Relaxed structures from a DFT study of the reaction Si-CH3 + H2O → Si-OH + CH4 of one molecule with one Si-CH3 bond in organosilicate glass (SiCOH) with one methyl group to each Si (modelled as Si22C22O33H66)

They can include metastable forms, forms that only their symmetry keeps from distorting, and reference structures, such as a clean host or a free molecule. Many lattices were held, and may come from another functional. Learned potentials proposed many of the starting structures, and made any amorphous part.

A cell of the film with the gas or its products, at a minimum along the reaction's path (22 C, 68 H, 34 O and 22 Si atoms), relaxed in r2SCAN+rVV10:
146
Lattice="11.9226 0.101 -0.072 0.0994 11.7058 -0.0318 -0.0716 -0.0326 11.9666" pbc="T T T"
H 8.234 3.038 0.081
O 4.472 4.759 0.156
O 0.715 1.336 0.273
H 9.683 2.612 0.272
O 2.115 3.584 0.283
O 6.175 0.308 0.63
Si 4.578 0.617 0.606
O 4.354 2.21 0.69
Si 3.602 3.63 0.943
O 6.991 4.437 0.962
Si 10.006 10.491 0.974
H 4.465 8.123 1.195
H 2.811 8.75 1.166
O 10.584 0.219 1.345
H 3.103 7.008 1.336
O 8.407 10.585 1.283
H 11.943 5.677 1.391
H 7.968 7.359 1.354
Si 11.764 1.3 1.567
C 3.464 8 1.627
H 11.839 9.063 1.742
O 11.037 2.749 1.782
Si 7.24 11.556 1.848
H 10.298 8.205 1.859
O 4.004 11.623 1.876
C 10.78 9.176 2.006
H 8.518 1.861 2.114
O 9.231 4.542 2.276
Si 7.703 5.086 2.28
C 7.623 6.922 2.293
C 11.911 5.391 2.448
H 6.591 7.248 2.456
C 3.556 4.024 2.74
Si 10.701 4.037 2.723
C 7.85 1.298 2.767
H 0.996 4.987 2.816
H 3.208 5.045 2.921
O 6.258 10.725 2.876
H 11.634 6.275 3.031
H 1.383 11.437 2.953
C 0.868 0.739 3.092
H 7.069 1.98 3.117
H 4.573 3.963 3.142
H 8.223 7.334 3.114
H 10.716 9.421 3.072
H 1.71 1.426 3.217
H 2.918 3.339 3.308
Si 4.706 11.1 3.264
Si 3.522 8.247 3.455
H 8.431 0.969 3.637
O 6.938 4.473 3.589
O 3.896 9.811 3.784
H 1.098 8.397 3.876
H 0.264 0.773 4.005
O 4.728 7.327 4.074
H 4.978 1.637 4.234
O 10.717 3.531 4.273
H 1.734 6.824 4.396
C 1.946 7.896 4.355
C 4.545 0.698 4.593
H 3.511 0.901 4.893
H 11.388 7.6 5.085
Si 7.136 4.766 5.186
H 9.644 7.428 5.401
H 2.01 8.261 5.387
H 5.099 0.39 5.486
O 8.717 4.701 5.518
O 6.69 6.294 5.492
Si 5.336 7.18 5.578
H 6.313 9.419 5.611
Si 10.095 3.875 5.742
H 5.123 3.561 5.917
C 10.62 7.622 5.861
H 6.56 2.528 6.035
H 9.187 1.624 6.139
C 6.185 3.547 6.181
H 10.603 8.627 6.295
C 5.735 8.818 6.322
H 0.104 11.508 6.309
O 4.22 6.351 6.433
H 1.862 11.376 6.414
O 11.103 4.873 6.54
H 4.823 9.373 6.57
C 9.788 2.341 6.708
H 10.715 1.844 7.002
C 0.963 11.674 6.966
H 0.934 1.042 7.206
H 6.275 3.791 7.245
Si 10.924 6.367 7.174
H 6.337 8.697 7.228
H 3.641 1.126 7.623
H 9.242 2.588 7.626
H 2.163 4.415 7.786
H 3.768 3.683 7.959
Si 3.865 6.153 8.007
O 0.359 6.542 8.101
O 0.957 9.1 8.079
O 9.655 6.351 8.2
H 4.732 11.48 8.16
C 3.125 4.498 8.304
H 8.356 11.461 8.332
C 4.165 0.718 8.492
O 2.845 7.33 8.46
Si 0.818 10.661 8.5
H 4.967 1.415 8.758
O 5.245 6.355 8.844
Si 1.296 7.677 8.789
O 9.859 8.79 9.152
O 11.307 10.993 9.159
O 7.549 7.536 9.274
H 2.945 4.345 9.373
Si 9.155 7.336 9.393
H 5.174 9.467 9.448
C 8.494 11.329 9.41
H 5.512 3.687 9.534
O 2.023 11.007 9.542
H 11.192 2.834 9.742
H 7.264 3.793 9.812
H 0.286 4.187 9.752
Si 9.97 10.297 9.777
H 7.588 10.865 9.816
Si 3.011 0.463 9.905
H 8.498 0.611 9.907
Si 6.087 7.244 9.915
O 2.223 1.852 10.217
C 11.792 3.524 10.346
C 6.298 3.599 10.29
C 5.26 8.827 10.332
C 1.101 7.766 10.618
H 6.314 2.568 10.659
H 4.25 8.664 10.719
H 0.106 8.098 10.929
H 11.107 4.014 11.044
H 10.695 6.385 11.039
C 9.623 6.601 11.018
H 1.826 8.489 11.008
H 1.311 6.798 11.088
H 5.827 9.381 11.089
H 9.09 5.66 11.192
O 6.282 6.326 11.249
O 3.938 11.707 11.198
Si 1.201 2.519 11.296
O 10.157 10.103 11.381
O 8.87 2.5 11.618
Si 5.963 4.786 11.658
H 9.399 7.282 11.844

A cell of the film with the gas or its products, at a minimum along the reaction's path (22 C, 68 H, 34 O and 22 Si atoms), relaxed in r2SCAN+rVV10:
146
Lattice="11.9226 0.101 -0.072 0.0994 11.7058 -0.0318 -0.0716 -0.0326 11.9666" pbc="T T T"
O 0.791 1.45 0.127
O 6.039 0.56 0.421
Si 4.423 0.788 0.458
O 4.113 2.364 0.495
Si 3.411 3.825 0.625
Si 9.915 10.781 0.713
O 10.44 0.557 0.978
O 6.716 4.514 1.048
H 3.128 8.936 1.007
O 8.309 10.886 0.979
H 3.717 7.265 1.16
H 4.854 8.616 1.209
Si 11.763 1.419 1.368
H 11.193 6.024 1.392
H 8.393 7.087 1.403
C 3.852 8.291 1.518
H 11.711 9.299 1.463
Si 7.061 0.131 1.629
O 11.275 2.923 1.731
O 3.852 0.088 1.806
H 10.13 8.6 1.83
C 10.701 9.533 1.817
H 8.184 2.116 2.015
O 8.985 4.055 2.241
Si 7.609 4.945 2.323
C 7.934 6.758 2.339
O 7.654 1.413 2.418
C 3.205 4.293 2.39
C 11.349 5.666 2.415
H 2.801 5.307 2.48
H 6.985 7.292 2.458
H 1.232 11.27 2.571
Si 10.562 4.023 2.672
H 0.505 5.493 2.656
O 6.275 11.015 2.693
H 10.772 9.889 2.85
C 0.738 0.554 2.851
H 2.526 3.612 2.915
H 4.176 4.279 2.9
H 1.588 1.176 3.147
H 10.952 6.42 3.103
H 8.58 7.05 3.174
Si 4.73 11.35 3.151
Si 3.707 8.466 3.35
H 1.24 8.551 3.542
H 0.073 0.46 3.717
O 6.802 4.493 3.666
O 4.016 10.034 3.749
H 5.129 1.883 4.033
O 4.863 7.541 4.05
H 1.867 6.976 4.069
C 2.056 8.054 4.078
O 10.716 3.524 4.22
H 9.512 11.688 4.217
H 8.661 10.119 4.287
C 4.613 0.999 4.425
H 3.592 1.286 4.701
C 8.911 11.025 4.843
H 11.539 7.69 5.052
H 2.019 8.383 5.124
H 7.987 11.543 5.108
Si 7.141 4.848 5.224
H 5.132 0.688 5.338
H 9.779 7.506 5.28
O 8.75 4.779 5.414
O 6.747 6.398 5.5
Si 5.422 7.333 5.564
H 6.465 9.538 5.633
Si 10.106 3.924 5.679
H 9.465 10.76 5.746
C 10.732 7.688 5.79
H 5.195 3.659 6.109
H 0.105 11.487 6.054
H 9.122 1.727 6.157
H 6.651 2.66 6.22
H 10.689 8.681 6.247
H 1.863 11.339 6.166
C 6.265 3.678 6.334
C 5.856 8.952 6.331
O 11.141 4.92 6.447
O 4.265 6.524 6.386
H 4.955 9.533 6.557
C 9.765 2.43 6.694
C 0.965 11.658 6.709
H 0.944 1.029 6.923
H 10.678 1.9 6.977
Si 10.973 6.41 7.092
H 6.437 8.816 7.248
H 6.394 3.982 7.378
H 3.713 1.144 7.477
H 9.252 2.727 7.617
H 2.231 4.48 7.587
H 3.821 3.775 7.939
Si 3.887 6.25 7.945
O 0.924 9.115 7.931
H 8.287 11.362 7.983
O 9.67 6.396 8.081
O 0.379 6.56 8.076
H 4.803 11.545 8.12
C 3.139 4.592 8.189
Si 0.799 10.695 8.273
C 4.188 0.775 8.392
O 2.858 7.411 8.422
H 4.948 1.504 8.692
Si 1.299 7.74 8.718
O 5.253 6.408 8.818
O 11.277 11.078 8.902
O 9.864 8.854 8.981
C 8.447 11.359 9.066
H 2.858 4.474 9.242
O 7.576 7.573 9.192
Si 9.184 7.396 9.267
O 1.994 11.054 9.32
H 8.441 0.694 9.428
H 11.808 4.154 9.384
H 5.208 9.5 9.365
H 5.792 3.675 9.467
Si 9.941 10.388 9.528
H 7.555 10.938 9.542
H 11.014 2.579 9.578
Si 2.942 0.53 9.727
O 2.11 1.914 9.936
Si 6.125 7.293 9.867
H 7.479 3.821 9.988
C 11.54 3.379 10.111
C 6.456 3.627 10.334
C 5.32 8.893 10.27
C 1.091 7.913 10.541
H 6.423 2.612 10.745
H 4.322 8.747 10.691
H 10.848 3.813 10.841
H 0.091 8.247 10.831
H 10.749 6.377 10.854
C 9.711 6.715 10.899
H 1.808 8.661 10.9
Si 1.1 2.592 11.02
H 5.911 9.47 10.99
O 3.676 0.098 11.118
H 1.307 6.967 11.053
O 10.084 10.298 11.145
H 9.086 5.863 11.188
O 6.355 6.376 11.199
Si 5.935 4.856 11.606
H 9.635 7.475 11.683
O 1.911 3.775 11.805
O 4.316 4.845 11.822

A cell of the film after the reaction, with the volatile product taken out (21 C, 64 H, 34 O and 22 Si atoms), relaxed in r2SCAN+rVV10:
141
Lattice="11.9226 0.101 -0.072 0.0994 11.7058 -0.0318 -0.0716 -0.0326 11.9666" pbc="T T T"
O 0.804 1.471 0.104
O 6.06 0.712 0.524
Si 4.434 0.851 0.517
O 4.037 2.406 0.558
Si 3.352 3.879 0.593
Si 9.906 10.818 0.776
O 10.454 0.594 0.954
O 6.678 4.507 1.033
H 3.178 9.031 1.019
O 8.297 10.966 0.991
H 3.621 7.314 1.151
H 4.87 8.559 1.203
Si 11.762 1.479 1.338
H 11.182 6.08 1.274
H 8.351 7.114 1.383
C 3.847 8.321 1.518
O 11.262 2.993 1.646
Si 7.085 0.215 1.7
H 11.668 9.407 1.727
O 3.866 0.108 1.842
H 10.072 8.698 2.001
C 10.63 9.639 1.99
H 8.22 2.183 2.119
O 8.966 4.092 2.205
C 3.095 4.422 2.33
Si 7.576 4.962 2.296
C 11.315 5.748 2.308
C 7.875 6.778 2.308
H 2.707 5.444 2.367
H 6.917 7.299 2.407
O 7.74 1.444 2.522
Si 10.557 4.096 2.593
H 0.466 5.599 2.582
H 1.219 11.374 2.618
O 6.3 11.081 2.749
C 0.729 0.67 2.856
H 2.388 3.773 2.859
H 4.049 4.411 2.871
H 10.886 6.506 2.97
H 10.616 10.046 3.007
H 1.582 1.3 3.125
H 8.497 7.079 3.158
Si 4.743 11.379 3.19
Si 3.718 8.487 3.353
O 6.788 4.498 3.644
H 1.253 8.618 3.582
H 0.062 0.616 3.723
O 4.051 10.044 3.77
H 1.856 7.014 4.049
O 4.861 7.537 4.041
H 5.061 1.926 4.071
O 10.758 3.626 4.142
C 2.067 8.088 4.089
C 4.58 1.024 4.466
H 3.55 1.274 4.742
H 11.572 7.631 5.044
H 2.052 8.384 5.145
Si 7.14 4.845 5.202
H 9.809 7.496 5.27
H 5.114 0.734 5.377
O 8.752 4.78 5.375
O 6.741 6.391 5.492
Si 10.114 3.927 5.609
Si 5.416 7.323 5.556
H 6.448 9.535 5.637
C 10.765 7.659 5.78
H 9.183 1.678 5.879
H 5.212 3.633 6.09
H 6.679 2.65 6.196
H 10.749 8.657 6.228
H 0.149 11.45 6.163
C 6.283 3.664 6.314
C 5.843 8.941 6.331
H 1.906 11.319 6.278
O 4.255 6.511 6.37
C 9.781 2.353 6.501
O 11.118 4.885 6.461
H 4.939 9.516 6.56
H 10.705 1.836 6.771
C 1.005 11.623 6.823
H 0.975 0.993 7.05
Si 10.97 6.383 7.093
H 6.423 8.802 7.249
H 9.227 2.55 7.425
H 6.41 3.969 7.357
H 3.751 1.06 7.49
H 2.254 4.434 7.567
H 3.85 3.72 7.87
Si 3.904 6.202 7.929
O 0.956 9.069 8.012
O 9.656 6.402 8.066
O 0.373 6.515 8.086
H 8.404 11.4 8.069
C 3.175 4.532 8.152
H 4.864 11.491 8.154
C 4.239 0.719 8.408
O 2.862 7.331 8.449
Si 0.854 10.645 8.378
H 4.992 1.465 8.683
O 5.283 6.372 8.782
Si 1.308 7.666 8.758
O 9.898 8.825 9.048
O 11.351 11.028 9.044
H 2.916 4.392 9.207
O 7.581 7.588 9.197
C 8.524 11.351 9.157
H 11.831 4.067 9.255
Si 9.185 7.374 9.28
H 5.153 9.455 9.326
O 2.074 10.992 9.402
H 11.071 2.477 9.462
H 5.769 3.651 9.45
H 8.515 0.67 9.566
Si 9.993 10.346 9.63
H 7.611 10.92 9.583
Si 3.007 0.499 9.76
Si 6.123 7.275 9.843
O 2.157 1.878 9.924
C 11.56 3.303 9.991
H 7.453 3.781 9.984
C 5.279 8.858 10.235
C 6.426 3.602 10.323
C 1.103 7.79 10.585
H 6.38 2.592 10.743
H 10.834 3.736 10.688
H 4.285 8.692 10.658
H 10.724 6.271 10.827
C 9.695 6.638 10.892
H 0.109 8.132 10.886
Si 1.112 2.576 10.96
H 1.833 8.513 10.966
H 5.858 9.453 10.951
H 1.303 6.826 11.069
O 3.759 0.132 11.158
H 9.05 5.799 11.173
O 6.353 6.359 11.175
O 10.102 10.22 11.248
Si 5.911 4.845 11.582
O 1.883 3.804 11.72
H 9.652 7.386 11.69
O 4.291 4.859 11.782

A cell of the film after the reaction, with the volatile product taken out (21 C, 64 H, 34 O and 22 Si atoms), relaxed in r2SCAN+rVV10:
141
Lattice="11.9226 0.101 -0.072 0.0994 11.7058 -0.0318 -0.0716 -0.0326 11.9666" pbc="T T T"
O 0.801 1.482 0.104
O 6.041 0.714 0.509
Si 4.416 0.854 0.517
O 4.024 2.411 0.553
Si 3.346 3.886 0.587
Si 9.893 10.828 0.739
O 10.447 0.599 0.936
O 6.668 4.516 1.043
H 3.207 9.048 1.019
O 8.286 10.978 0.96
H 3.655 7.333 1.152
H 4.9 8.581 1.214
Si 11.752 1.481 1.333
H 11.168 6.091 1.293
H 8.364 7.111 1.386
C 3.875 8.34 1.522
O 11.252 2.994 1.649
Si 7.077 0.224 1.678
H 11.653 9.409 1.69
O 3.861 0.118 1.852
H 10.059 8.678 1.909
C 10.607 9.624 1.935
H 8.216 2.194 2.093
O 8.96 4.096 2.211
C 3.091 4.43 2.325
Si 7.572 4.969 2.303
C 11.308 5.748 2.323
C 7.879 6.785 2.309
H 2.705 5.453 2.363
H 6.923 7.312 2.397
O 7.731 1.458 2.494
Si 10.551 4.096 2.599
H 0.46 5.599 2.59
H 1.19 11.361 2.611
O 6.304 11.09 2.737
C 0.71 0.66 2.851
H 2.383 3.782 2.853
H 4.045 4.416 2.866
H 10.882 6.501 2.994
H 10.565 10.003 2.962
H 1.569 1.281 3.124
H 8.496 7.088 3.162
Si 4.752 11.391 3.193
Si 3.733 8.501 3.357
H 1.267 8.635 3.569
H 0.04 0.612 3.715
O 6.784 4.511 3.655
O 4.064 10.057 3.781
H 1.863 7.028 4.032
O 4.872 7.549 4.048
H 5.083 1.939 4.066
O 10.753 3.62 4.146
C 2.076 8.101 4.079
C 4.599 1.04 4.465
H 3.57 1.295 4.742
H 11.583 7.642 5.055
H 2.054 8.391 5.137
Si 7.143 4.856 5.211
H 9.82 7.481 5.258
H 5.133 0.751 5.377
O 8.755 4.786 5.379
O 6.749 6.402 5.504
Si 10.113 3.928 5.614
Si 5.422 7.334 5.565
H 6.446 9.549 5.647
C 10.766 7.656 5.781
H 9.179 1.681 5.886
H 5.215 3.646 6.102
H 0.159 11.468 6.137
H 6.682 2.662 6.205
H 10.729 8.654 6.231
C 6.286 3.675 6.324
C 5.845 8.951 6.343
H 1.915 11.31 6.25
O 4.261 6.519 6.373
C 9.774 2.357 6.51
O 11.123 4.884 6.462
H 4.94 9.522 6.576
H 10.695 1.839 6.79
C 1.019 11.627 6.796
H 1.005 0.996 7.025
Si 10.973 6.382 7.094
H 6.429 8.812 7.258
H 9.213 2.558 7.429
H 6.416 3.98 7.367
H 3.766 1.067 7.502
H 2.266 4.433 7.554
H 3.86 3.729 7.886
Si 3.906 6.209 7.931
O 0.955 9.074 7.995
H 8.399 11.393 8.004
O 9.661 6.396 8.069
O 0.376 6.519 8.086
C 3.177 4.539 8.153
H 4.862 11.487 8.173
C 4.241 0.719 8.425
O 2.864 7.34 8.447
Si 0.851 10.652 8.351
H 4.996 1.458 8.712
O 5.282 6.377 8.786
Si 1.309 7.677 8.751
O 9.896 8.831 9.019
O 11.337 11.041 8.996
C 8.507 11.349 9.093
H 11.822 4.061 9.24
H 2.902 4.404 9.204
O 7.583 7.587 9.196
Si 9.189 7.381 9.274
H 5.162 9.463 9.332
O 2.056 11.001 9.391
H 8.484 0.67 9.499
H 11.055 2.478 9.474
H 5.784 3.647 9.459
H 7.595 10.91 9.511
Si 9.98 10.359 9.584
Si 2.992 0.502 9.762
Si 6.126 7.278 9.846
O 2.148 1.885 9.92
C 11.55 3.308 9.989
H 7.465 3.787 10
C 5.286 8.863 10.239
C 6.436 3.604 10.335
C 1.105 7.811 10.578
H 10.832 3.756 10.683
H 4.291 8.696 10.66
H 6.394 2.595 10.758
H 10.733 6.3 10.834
C 9.703 6.666 10.895
H 0.111 8.156 10.877
Si 1.104 2.586 10.957
H 1.834 8.537 10.954
H 5.864 9.455 10.958
H 1.304 6.85 11.067
O 3.725 0.128 11.169
H 9.059 5.829 11.183
O 6.355 6.363 11.178
O 10.085 10.251 11.203
Si 5.911 4.85 11.587
O 1.877 3.817 11.713
H 9.658 7.423 11.684
O 4.289 4.862 11.777

A cell of the film after the gas was taken out (22 C, 66 H, 33 O and 22 Si atoms), relaxed in r2SCAN+rVV10:
143
Lattice="11.9226 0.101 -0.072 0.0994 11.7058 -0.0318 -0.0716 -0.0326 11.9666" pbc="T T T"
O 4.507 4.708 0.024
O 2.122 3.605 0.165
O 0.691 1.376 0.274
O 6.078 0.2 0.457
Si 4.492 0.565 0.528
O 4.325 2.167 0.564
Si 3.612 3.608 0.821
Si 9.984 10.565 0.872
O 6.917 4.553 1.122
O 8.374 10.6 1.146
O 10.472 0.334 1.233
H 4.545 8.033 1.248
H 2.931 8.757 1.185
H 3.116 7.008 1.404
Si 11.697 1.349 1.541
H 0.065 5.595 1.533
H 7.99 7.418 1.508
H 8.327 2.019 1.61
C 3.535 7.983 1.673
H 11.861 9.211 1.668
Si 7.206 11.594 1.673
O 11.06 2.81 1.834
H 10.35 8.305 1.805
C 10.8 9.295 1.928
O 3.99 11.634 1.864
O 9.229 4.601 2.347
C 7.784 1.459 2.377
Si 7.704 5.147 2.407
C 11.915 5.431 2.522
C 7.671 6.986 2.459
C 3.579 3.987 2.621
H 6.978 2.104 2.744
H 6.657 7.341 2.666
Si 10.696 4.077 2.775
H 3.225 5.004 2.816
O 6.303 10.833 2.816
H 1.291 11.365 2.828
H 0.988 5.032 2.933
C 0.764 0.65 3.045
H 4.598 3.925 3.021
H 10.727 9.562 2.989
H 11.621 6.329 3.076
H 8.477 1.28 3.206
H 2.944 3.292 3.181
Si 4.747 11.149 3.237
H 1.598 1.329 3.251
H 8.322 7.374 3.251
Si 3.583 8.274 3.497
O 6.965 4.496 3.713
O 4.009 9.831 3.79
H 0.143 0.602 3.945
H 1.158 8.53 3.904
H 5.011 1.691 4.203
O 4.746 7.326 4.156
O 10.702 3.559 4.323
H 1.729 6.925 4.404
C 1.984 7.99 4.381
C 4.573 0.753 4.559
H 3.537 0.957 4.851
H 11.454 7.532 5.217
Si 7.145 4.773 5.309
H 2.053 8.335 5.42
H 5.119 0.446 5.456
H 9.702 7.315 5.462
O 6.694 6.3 5.62
O 8.723 4.689 5.659
Si 5.33 7.178 5.669
H 6.297 9.419 5.694
Si 10.094 3.833 5.808
H 5.122 3.562 6.01
C 10.654 7.528 5.962
H 9.181 1.564 6.074
H 6.559 2.531 6.136
H 0.121 11.304 6.108
C 6.181 3.548 6.284
H 1.876 11.187 6.266
H 10.595 8.528 6.402
C 5.711 8.826 6.406
O 4.202 6.346 6.505
H 4.795 9.382 6.634
C 9.779 2.247 6.687
O 11.116 4.775 6.657
C 0.962 11.51 6.778
H 0.924 0.888 6.959
H 10.702 1.73 6.961
H 6.261 3.787 7.35
Si 10.937 6.273 7.28
H 6.303 8.719 7.32
H 3.68 1.138 7.622
H 9.224 2.443 7.611
H 2.208 4.326 7.85
O 0.925 9.004 8.05
H 3.832 3.654 8.087
Si 3.864 6.12 8.08
O 0.362 6.45 8.226
H 8.252 11.241 8.187
H 4.753 11.5 8.21
O 9.659 6.261 8.299
C 3.153 4.457 8.386
Si 0.78 10.588 8.363
C 4.152 0.727 8.52
O 2.84 7.287 8.553
H 4.923 1.433 8.848
O 5.251 6.325 8.905
Si 1.285 7.634 8.85
O 11.253 10.97 8.978
O 9.874 8.735 9.136
O 7.548 7.53 9.286
C 8.437 11.23 9.267
Si 9.147 7.303 9.436
H 5.139 9.448 9.449
O 1.958 10.985 9.411
H 2.953 4.335 9.457
H 8.429 0.562 9.637
H 5.926 3.637 9.568
H 11.11 2.829 9.739
Si 9.956 10.273 9.673
H 0.121 4.232 9.795
H 7.561 10.796 9.76
Si 2.912 0.441 9.854
Si 6.092 7.244 9.949
O 2.105 1.823 10.139
H 7.611 3.828 10.085
C 5.253 8.827 10.343
C 11.686 3.521 10.365
C 6.595 3.609 10.433
C 1.083 7.827 10.671
H 6.586 2.594 10.846
H 4.253 8.655 10.75
H 0.081 8.152 10.962
H 1.791 8.587 11.021
H 11.007 3.944 11.112
C 9.589 6.659 11.106
H 5.823 9.404 11.081
H 10.66 6.443 11.16
H 1.314 6.89 11.193
O 3.749 11.64 11.184
Si 1.146 2.529 11.251
H 9.048 5.736 11.337
O 6.317 6.36 11.298
O 10.175 10.188 11.28
Si 6.039 4.813 11.715
H 9.351 7.39 11.883

A cell of the film with the gas or its products, at a minimum along the reaction's path (22 C, 68 H, 34 O and 22 Si atoms), relaxed in r2SCAN+rVV10:
146
Lattice="11.7805 -0.0868 0.4694 -0.0951 12.0112 -0.5051 0.4679 -0.5009 11.1745" pbc="T T T"
O 1.024 5.576 0.154
O 0.862 10.698 0.257
C 10.493 0.194 0.521
H 10.945 1.19 0.521
H 9.907 3.345 0.576
H 7.897 9.485 0.589
Si 2.453 10.767 0.617
H 2.742 1.185 0.829
Si 2.535 5.661 0.773
H 9.34 4.967 0.966
C 8.723 8.91 1.019
H 7.193 11.717 1.028
O 2.833 7.213 1.123
H 5.541 8.806 1.056
O 7.044 2.697 1.154
C 9.578 3.99 1.399
H 10.143 -0.015 1.537
C 3.123 0.453 1.547
H 4.214 0.476 1.464
H 8.286 8.059 1.552
H 9.228 9.549 1.745
O 2.733 9.75 1.853
H 2.601 3.532 2.022
H 10.457 4.12 2.04
H 5.643 7.323 2.013
C 5.25 8.347 2.007
C 6.749 11.835 2.022
H 0.783 1.41 2.073
Si 3.408 8.3 2.201
Si 8.113 3.248 2.265
C 2.731 4.591 2.262
H 6.003 0.514 2.424
H 6.366 10.869 2.356
H 2.849 0.771 2.556
H 3.753 4.707 2.643
H 0.522 3.035 2.734
C 0.188 1.994 2.776
H 6.924 5.333 2.845
H 5.739 8.893 2.819
H 10.927 1.871 2.918
H 11.254 9.087 3.03
O 8.614 1.957 3.149
H 2.036 4.851 3.067
C 7.222 4.425 3.382
O 9.222 11.538 3.408
Si 8.054 0.535 3.707
H 6.315 3.948 3.769
H 10.326 5.035 3.759
H 9.763 8.475 3.77
C 2.925 7.822 3.921
C 10.652 9.09 3.945
H 1.838 7.726 4.027
H 3.393 11.173 4.079
H 7.837 4.716 4.241
H 3.374 6.862 4.195
H 4.642 0.489 4.408
Si 0.267 1.352 4.49
Si 10.236 10.807 4.458
O 11.602 11.686 4.534
O 10.428 4.897 4.709
H 3.272 8.563 4.651
H 11.233 8.606 4.737
H 10.446 3.934 4.835
H 7.492 8.769 4.896
H 4.037 4.821 5.037
C 4.058 -0.081 5.136
O 7.33 0.772 5.146
O 1.723 1.556 5.163
H 0.841 4.957 5.304
H 1.321 9.831 5.35
H 4.665 11.42 5.298
H 6.607 10.233 5.35
C 7.127 9.355 5.748
O 10.919 2.094 5.801
H 5.534 5.451 5.752
O 9.532 10.84 5.935
C 4.561 5.003 5.98
Si 2.926 0.997 6.106
C 1.191 4.93 6.34
H 7.887 6.404 6.268
H 6.398 8.739 6.283
O 6.241 2.828 6.397
C 1.023 9.643 6.386
H 1.766 4.012 6.495
H 1.854 5.787 6.491
Si 7.202 1.544 6.552
H 3.978 5.726 6.555
H 1.15 8.576 6.59
O 3.661 2.326 6.676
Si 8.546 9.881 6.811
Si 4.82 3.436 6.911
H 11.736 9.778 6.941
O 8.633 2.03 7.087
Si 10.221 2.284 7.265
H 8.29 5.075 7.349
C 8.036 6.137 7.32
O 9.425 8.623 7.315
O 2.309 0.171 7.365
Si 1.972 10.717 7.534
O 6.521 0.54 7.632
O 10.402 3.846 7.653
O 10.858 6.453 7.71
H 5.212 7.748 7.824
Si 11.528 4.983 7.927
H 7.093 6.284 7.854
O 3.421 10.053 7.885
Si 9.416 7.148 8.005
O 8.047 10.726 8.119
H 10.796 0.14 8.312
O 4.877 3.743 8.504
H 1.431 7.626 8.522
C 10.908 1.197 8.567
H 11.967 1.394 8.763
C 5.356 8.148 8.832
H 7.532 3.716 8.869
H 2.772 6.524 8.906
O 1.162 10.97 8.92
Si 6.955 -0.239 8.993
H 6.432 8.244 9.012
Si 4.505 9.769 9.065
O 5.579 10.994 9.065
H 2.022 2.916 9.2
C 1.931 7.085 9.332
H 2.858 1.375 9.438
H 10.354 1.375 9.495
O 11.958 4.806 9.5
H 4.969 7.405 9.537
O 9.312 7.354 9.621
C 2.721 2.377 9.85
H 8.963 3.6 9.896
C 7.871 3.661 9.906
Si 4.307 3.303 9.966
H 2.337 7.817 10.033
O 7.486 0.813 10.098
Si 0.75 5.931 10.153
O 11.251 9.058 10.288
H 7.593 4.608 10.387
O 3.77 9.755 10.505
O 5.448 2.401 10.704
Si 12.069 10.413 10.675
Si 7.071 2.249 10.771
H 2.233 2.291 10.828
O 4.078 4.684 10.811
Si 10.288 7.858 10.829
H 10.094 -0.295 11.027
O 11.266 6.633 11.292
